Relaxed structures: NbBSe

One point defect at a time was put into NbBSe: B vacancy; Se vacancy. The perfect cell has 24 atoms. Its lattice was held, and the atoms relaxed.

A neutral B vacancy in NbBSe (R-3m), 24-atom cell, relaxed in r2SCAN+D3(BJ) (VASP):
{"group": "R3m", "cell": {"a": 6.477, "c": 29.624}, "sites": [["B", "3a", 0, 0, 0.1664], ["B", "9b", 0.0061, 0.5031, 0.1659], ["B", "9b", 0.1674, 0.3348, 0.1679], ["Nb", "3a", 0, 0, 0.4475], ["Nb", "3a", 0, 0, 0.5528], ["Nb", "9b", 0.0082, 0.5041, 0.5518], ["Nb", "9b", 0.168, 0.336, 0.7813], ["Se", "3a", 0, 0, 0.2771], ["Se", "3a", 0, 0, 0.7227], ["Se", "9b", 0.0013, 0.5006, 0.7206], ["Se", "9b", 0.1671, 0.3341, 0.6125]]}

A neutral B vacancy in NbBSe (R-3m), 24-atom cell, relaxed in rev-vdW-DF2 (VASP):
{"group": "R3m", "cell": {"a": 6.475, "c": 29.798}, "sites": [["B", "3a", 0, 0, 0.1664], ["B", "9b", 0.0056, 0.5028, 0.166], ["B", "9b", 0.1672, 0.3345, 0.1677], ["Nb", "3a", 0, 0, 0.4475], ["Nb", "3a", 0, 0, 0.5528], ["Nb", "9b", 0.0078, 0.5039, 0.5518], ["Nb", "9b", 0.1673, 0.3347, 0.7814], ["Se", "3a", 0, 0, 0.2775], ["Se", "3a", 0, 0, 0.722], ["Se", "9b", 0.0016, 0.5008, 0.7204], ["Se", "9b", 0.1671, 0.3341, 0.6128]]}

A neutral Se vacancy in NbBSe (R-3m), 24-atom cell, relaxed in r2SCAN+D3(BJ) (VASP):
{"group": "R3m", "cell": {"a": 6.477, "c": 29.624}, "sites": [["B", "3a", 0, 0, 0.1657], ["B", "3a", 0, 0, 0.832], ["B", "9b", 0.167, 0.334, 0.4996], ["B", "9b", 0.1674, 0.3348, 0.1668], ["Nb", "3a", 0, 0, 0.4471], ["Nb", "3a", 0, 0, 0.553], ["Nb", "9b", 0.1669, 0.3339, 0.8856], ["Nb", "9b", 0.1698, 0.3396, 0.7819], ["Se", "3a", 0, 0, 0.2794], ["Se", "9b", 0.001, 0.5005, 0.7208], ["Se", "9b", 0.1669, 0.3337, 0.6127]]}

A neutral Se vacancy in NbBSe (R-3m), 24-atom cell, relaxed in rev-vdW-DF2 (VASP):
{"group": "R3m", "cell": {"a": 6.475, "c": 29.798}, "sites": [["B", "3a", 0, 0, 0.1656], ["B", "3a", 0, 0, 0.832], ["B", "9b", 0.1669, 0.3339, 0.4997], ["B", "9b", 0.1674, 0.3347, 0.1668], ["Nb", "3a", 0, 0, 0.4472], ["Nb", "3a", 0, 0, 0.5529], ["Nb", "9b", 0.167, 0.334, 0.8856], ["Nb", "9b", 0.1695, 0.339, 0.7818], ["Se", "3a", 0, 0, 0.2798], ["Se", "9b", 0.0012, 0.5006, 0.7204], ["Se", "9b", 0.1669, 0.3339, 0.6131]]}
